Relaxed surfaces of CoAsTe (P213)

Miller indices refer to the conventional cell with roughly a = 6.0 Å. A slab's termination, or an adsorbate's site, needn't be the most stable one. Unless it was free, the lattice is the bulk crystal's, which may come from another functional.

A (100) slab (8 As, 8 Co and 8 Te atoms), relaxed in r2SCAN:
24
Lattice="5.9889 0 0 0 5.9889 0 0 0 24.7564" pbc="T T F"
Te 2.38 3.695 7.096
As 5.45 2.404 7.339
Co 1.43 1.49 8.006
Co 4.556 4.382 8.129
Te 3.757 0.741 8.532
As 0.772 5.252 8.589
Te 0.67 2.265 10.16
As 3.65 3.736 10.153
Co 1.513 4.559 10.81
Co 4.367 1.558 10.938
As 2.197 0.741 11.627
Te 5.191 5.251 11.627
As 5.192 2.253 13.13
Te 2.196 3.733 13.129
Co 1.373 1.437 13.818
Co 4.507 4.424 13.946
Te 3.664 0.73 14.597
As 0.656 5.247 14.604
Te 0.762 2.253 16.225
As 3.766 3.732 16.168
Co 1.562 4.601 16.627
Co 4.425 1.504 16.75
As 2.456 0.59 17.417
Te 5.374 5.288 17.661

A (211) slab (20 As, 20 Co and 20 Te atoms), relaxed in r2SCAN with the first 24 atoms held:
60
Lattice="8.4696 0 0 0 10.3731 0 0 0 25.9312" pbc="T T F"
As 7.417 4.757 10.807
Te 5.305 7.343 10.797
Co 0 2.629 11.313
Co 4.146 2.629 11.466
Te 1.048 0.428 12.02
As 3.17 8.215 12.03
Te 6.352 2.175 12.638
As 4.235 4.757 12.631
Co 6.352 5.942 12.638
As 6.352 9.933 12.638
Co 2.206 6.087 12.689
Te 0 7.343 12.651
Te 1.07 3.885 13.242
As 3.182 1.299 13.252
Co 4.235 9.545 13.758
Co 8.381 9.545 13.911
As 7.405 4.757 14.475
Te 5.282 7.343 14.465
As 0 1.299 15.076
Co 2.117 2.485 15.083
Co 6.441 2.629 15.134
Te 4.235 3.885 15.096
As 2.117 6.476 15.083
Te 2.117 9.09 15.083
Te 1.288 6.797 6.948
As 3.163 4.753 7.231
Te 8.395 3.844 7.49
As 4.23 1.708 7.739
Te 5.826 9.132 7.717
Co 2.174 2.778 7.931
Co 6.357 2.542 8.006
As 6.328 6.538 8.095
Te 1.089 0.453 8.168
As 3.172 8.02 8.486
Co 4.244 5.991 8.92
Co 8.383 6.107 8.994
As 7.475 1.292 9.572
Te 5.269 3.863 9.65
Te 4.196 0.481 10.128
As 8.46 8.253 10.112
Co 2.116 9.404 10.121
As 2.064 3.009 10.204
Te 2.087 5.609 10.236
Co 6.391 9.564 10.187
Te 5.251 0.456 15.702
As 7.467 8.203 15.685
Co 0.01 6.056 16.23
Co 4.187 6.083 16.343
As 2.992 1.214 16.921
Te 0.9 3.71 17.041
Co 7.652 1.723 17.147
Co 3.376 3.52 17.33
Co 6.4 9.431 17.306
As 5.849 3.126 17.437
As 4.353 8.272 17.522
Co 2.306 9.373 17.515
Te 6.424 5.697 17.673
Te 1.182 7.139 18.256
Te 0.063 10.256 18.394
As 3.37 5.574 18.459

A (201) slab (16 As, 16 Co and 16 Te atoms), relaxed in r2SCAN:
48
Lattice="5.9889 0 0 0 13.3916 0 0 0 24.9172" pbc="T T F"
Te 5.318 10.402 7.949
Te 0.253 0.422 7.953
As 1.01 3.804 8.235
As 5.578 6.992 8.313
Co 5.085 2.686 8.51
Co 1.585 5.934 8.559
Te 2.454 8.34 8.626
As 3.34 1.257 8.659
Te 3.934 4.917 8.715
Co 4.173 12.491 8.699
As 1.795 11.656 8.834
Co 1.415 2.061 9.713
Co 4.682 8.591 9.774
As 0.837 9.035 10.709
Te 0.732 5.704 10.822
As 5.215 12.375 10.808
Te 5.216 2.395 10.888
Co 1.388 11.348 11.052
Co 4.402 4.745 11.235
Te 2.206 0.304 11.445
As 2.207 3.633 11.42
As 3.728 7.056 11.403
Te 3.729 10.354 11.413
Co 1.541 7.476 12.431
Co 4.535 0.559 12.487
As 0.733 0.979 13.514
As 5.201 4.402 13.498
Te 5.201 7.731 13.473
Te 0.734 11.072 13.504
Co 1.408 3.29 13.682
Co 4.383 10.079 13.865
Te 2.222 5.64 14.029
Te 3.726 2.331 14.095
As 2.221 9.052 14.11
As 3.831 12.392 14.208
Co 1.688 12.836 15.143
Co 4.409 5.974 15.205
As 4.789 9.77 16.083
Te 0.94 3.118 16.202
Co 1.179 8.935 16.219
As 0.346 6.778 16.258
Te 5.448 13.087 16.291
Co 4.579 2.1 16.358
Co 2.091 5.349 16.407
As 2.584 1.043 16.604
As 4.005 4.231 16.682
Te 3.247 7.613 16.964
Te 2.323 11.025 16.968

A (210) slab (16 As, 16 Co and 16 Te atoms), relaxed in r2SCAN:
48
Lattice="5.9889 0 0 0 13.3916 0 0 0 24.3076" pbc="T T F"
As 1.262 5.621 7.269
As 2.429 9.11 7.471
Te 2.357 1.107 7.655
Te 0.673 11.112 7.7
Co 1.55 3.482 7.785
Co 4.433 10.068 7.886
Te 5.147 3.038 8.237
Te 3.734 6.205 8.284
Co 1.403 7.392 8.74
Co 4.533 0.622 8.904
As 5.229 8.369 9.144
As 3.654 11.831 9.196
As 0.756 0.383 9.74
As 2.187 3.659 9.923
Co 4.356 4.636 10.197
Co 1.525 11.506 10.165
Te 0.671 5.713 10.507
Te 2.199 9.063 10.484
Te 5.22 11.058 11.137
Te 3.716 1.003 11.172
Co 1.416 2.032 11.409
Co 4.503 8.599 11.426
As 5.232 3.009 11.799
As 3.672 6.352 11.773
As 0.677 8.379 12.535
As 2.237 11.721 12.509
Co 1.508 6.132 12.882
Co 4.411 12.699 12.899
Te 0.722 0.336 13.136
Te 2.226 3.673 13.171
Te 5.193 5.668 13.824
Te 3.666 9.018 13.8
Co 4.519 3.225 14.142
Co 1.362 10.095 14.11
As 5.181 11.072 14.385
As 3.751 0.956 14.568
As 0.66 2.899 15.112
As 2.234 6.362 15.164
Co 1.538 0.718 15.404
Co 4.398 7.338 15.567
Te 0.74 8.526 16.023
Te 2.153 11.692 16.07
Co 1.439 4.663 16.422
Co 4.544 11.249 16.523
Te 3.668 3.619 16.608
Te 5.352 0.232 16.652
As 5.423 5.62 16.837
As 4.256 9.11 17.038
